Relaxed surfaces of CuTiNb10 (P4mm)

Miller indices refer to the conventional cell with roughly a = 3.3 Å, c = 19.4 Å. A slab's termination, or an adsorbate's site, needn't be the most stable one. Unless it was free, the lattice is the bulk crystal's, which may come from another functional.

A (001) slab (1 Cu, 10 Nb and 1 Ti atoms), relaxed in r2SCAN with the first 6 atoms held:
12
Lattice="3.2938 0 0 0 3.2938 0 0 0 32.6044" pbc="T T F"
Nb 0 0 12.245
Nb 1.647 1.647 13.9
Nb 0 0 15.559
Nb 1.647 1.647 17.223
Nb 0 0 18.857
Nb 1.647 1.647 20.554
Ti 1.647 1.647 7.449
Nb 0 0 8.931
Nb 1.647 1.647 10.561
Nb 0 0 22.191
Nb 1.647 1.647 23.737
Cu 0 0 25.104

A (001) slab (1 Cu, 10 Nb and 1 Ti atoms), relaxed in r2SCAN with the first 6 atoms held:
12
Lattice="3.2938 0 0 0 3.2938 0 0 0 32.5574" pbc="T T F"
Nb 1.647 1.647 11.99
Nb 0 0 13.671
Nb 1.647 1.647 15.326
Nb 0 0 16.985
Nb 1.647 1.647 18.65
Nb 0 0 20.283
Cu 0 0 7.527
Ti 1.647 1.647 8.829
Nb 0 0 10.379
Nb 1.647 1.647 21.983
Nb 0 0 23.633
Nb 1.647 1.647 25.073

A (106) slab (5 Cu, 50 Nb and 5 Ti atoms), relaxed in r2SCAN with the first 12 atoms held:
60
Lattice="3.2938 0 0 0 27.5889 0 0 0 24.2425" pbc="T T F"
Ti 1.647 20.329 12.012
Nb 0 22.613 11.996
Nb 1.647 24.903 11.987
Nb 0 27.256 12.042
Nb 1.647 2.002 12.078
Nb 0 4.339 12.117
Cu 0 18.154 12.139
Nb 1.647 6.68 12.161
Nb 0 9 12.182
Nb 1.647 11.364 12.248
Nb 1.647 15.947 12.233
Nb 0 13.67 12.256
Nb 1.647 2.087 7.528
Nb 0 27.395 7.51
Nb 0 4.421 7.56
Nb 1.647 6.742 7.572
Nb 0 9.078 7.62
Nb 1.647 11.412 7.636
Nb 0 13.673 7.634
Nb 0 18.292 7.601
Ti 1.647 24.962 7.599
Nb 1.647 16.006 7.703
Nb 1.647 20.404 7.727
Cu 0 22.636 7.736
Ti 1.647 22.563 9.713
Nb 0 24.934 9.707
Nb 1.647 27.287 9.699
Nb 0 2.042 9.761
Nb 1.647 4.39 9.794
Nb 0 6.721 9.82
Nb 1.647 9.049 9.86
Nb 0 11.368 9.891
Nb 1.647 13.726 9.932
Nb 0 16.005 9.945
Nb 1.647 18.245 9.918
Cu 0 20.417 9.876
Ti 1.647 18.048 14.306
Nb 0 20.305 14.292
Nb 1.647 22.577 14.296
Nb 0 24.897 14.34
Nb 0 1.965 14.413
Nb 1.647 4.294 14.45
Cu 0 15.899 14.415
Nb 1.647 27.228 14.377
Nb 0 6.625 14.481
Nb 1.647 8.958 14.519
Nb 1.647 13.67 14.546
Nb 0 11.267 14.57
Ti 1.647 15.889 16.43
Nb 1.647 20.27 16.534
Cu 0 13.561 16.557
Nb 0 18.088 16.573
Nb 0 22.606 16.565
Nb 1.647 24.882 16.609
Nb 0 27.191 16.612
Nb 1.647 1.938 16.659
Nb 0 4.26 16.695
Nb 1.647 6.571 16.727
Nb 1.647 11.16 16.696
Nb 0 8.885 16.793

A (110) slab (5 Cu, 50 Nb and 5 Ti atoms), relaxed in r2SCAN:
60
Lattice="4.6581 0 0 0 19.2507 0 0 0 24.0962" pbc="T T F"
Nb 2.329 16.154 7.437
Cu 2.329 0.014 7.512
Nb 2.329 3.073 7.518
Nb 0 4.598 7.485
Nb 2.329 6.338 7.495
Nb 0 7.945 7.471
Nb 2.329 9.588 7.491
Nb 0 11.301 7.468
Nb 2.329 12.843 7.453
Nb 0 14.604 7.468
Nb 0 17.686 7.455
Ti 0 1.418 7.599
Ti 2.329 1.451 9.737
Nb 0 3.007 9.737
Nb 2.329 4.631 9.731
Nb 0 6.297 9.713
Nb 2.329 7.954 9.721
Nb 0 9.611 9.707
Nb 2.329 11.264 9.715
Nb 0 12.911 9.713
Nb 2.329 14.583 9.713
Nb 0 16.208 9.716
Nb 2.329 17.779 9.68
Cu 0 19.231 9.768
Ti 0 1.43 12.048
Nb 2.329 3.035 12.048
Nb 0 4.61 12.048
Nb 2.329 6.292 12.048
Nb 0 7.969 12.048
Nb 2.329 9.607 12.048
Nb 0 11.273 12.048
Nb 2.329 12.901 12.048
Nb 0 14.599 12.048
Nb 2.329 16.198 12.048
Nb 0 17.76 12.048
Cu 2.329 19.234 12.048
Cu 0 19.231 14.328
Ti 2.329 1.451 14.359
Nb 0 3.007 14.359
Nb 2.329 4.631 14.365
Nb 0 6.297 14.383
Nb 2.329 7.954 14.376
Nb 0 9.611 14.389
Nb 2.329 11.264 14.381
Nb 0 12.911 14.384
Nb 2.329 14.583 14.384
Nb 0 16.208 14.38
Nb 2.329 17.779 14.416
Ti 0 1.418 16.497
Cu 2.329 0.014 16.584
Nb 2.329 3.073 16.578
Nb 0 4.598 16.612
Nb 2.329 6.338 16.601
Nb 0 7.945 16.625
Nb 2.329 9.588 16.606
Nb 0 11.301 16.628
Nb 2.329 12.843 16.643
Nb 0 14.604 16.629
Nb 0 17.686 16.641
Nb 2.329 16.154 16.659

A (111) slab (5 Cu, 50 Nb and 5 Ti atoms), relaxed in r2SCAN with the first 22 atoms held:
60
Lattice="4.6581 0 0 2.329 19.391 0 0 0 26.164" pbc="T T F"
Nb 4.658 10.903 11.055
Nb 2.329 12.524 11.251
Nb 4.658 14.21 11.455
Nb 2.329 15.813 11.649
Nb 4.658 17.373 11.837
Cu 2.329 18.836 12.014
Ti 2.329 0.861 12.186
Nb 4.658 2.432 12.376
Nb 2.329 4.011 12.567
Nb 4.658 5.68 12.769
Nb 2.329 7.324 12.968
Nb 4.658 8.971 13.167
Nb 2.329 10.623 13.367
Nb 4.658 12.245 13.563
Nb 2.329 13.93 13.767
Nb 4.658 15.533 13.961
Nb 2.329 17.094 14.15
Cu 4.658 18.556 14.327
Ti 4.658 0.581 14.498
Nb 2.329 2.152 14.688
Nb 4.658 3.732 14.879
Nb 2.329 5.401 15.081
Cu 4.657 0.125 7.747
Ti 2.328 1.467 7.795
Nb 4.658 3.098 7.937
Nb 2.329 4.593 8.041
Nb 4.659 6.313 8.255
Nb 2.329 7.904 8.424
Nb 4.659 9.513 8.643
Nb 2.328 11.225 8.834
Nb 4.658 12.757 9.013
Nb 2.329 14.491 9.218
Nb 4.659 16.053 9.34
Nb 2.33 17.534 9.593
Cu 4.659 19.036 9.572
Ti 4.659 1.106 9.951
Nb 2.33 2.708 10.095
Nb 4.658 4.336 10.291
Nb 2.329 5.984 10.459
Nb 4.659 7.629 10.666
Nb 2.329 9.272 10.851
Nb 4.658 7.043 15.279
Nb 2.329 8.674 15.482
Nb 4.657 10.312 15.679
Nb 2.329 11.953 15.869
Nb 4.657 13.6 16.053
Nb 2.328 15.21 16.219
Nb 4.657 16.822 16.533
Cu 2.328 18.346 16.607
Ti 2.327 0.322 16.71
Nb 4.657 1.926 16.903
Nb 2.329 3.449 17.105
Nb 4.659 5.164 17.3
Nb 2.33 6.75 17.508
Nb 4.658 8.384 17.688
Nb 2.328 10.07 17.897
Nb 4.658 11.605 18.095
Nb 2.328 13.332 18.299
Nb 4.656 14.831 18.5
Nb 2.328 16.417 18.459
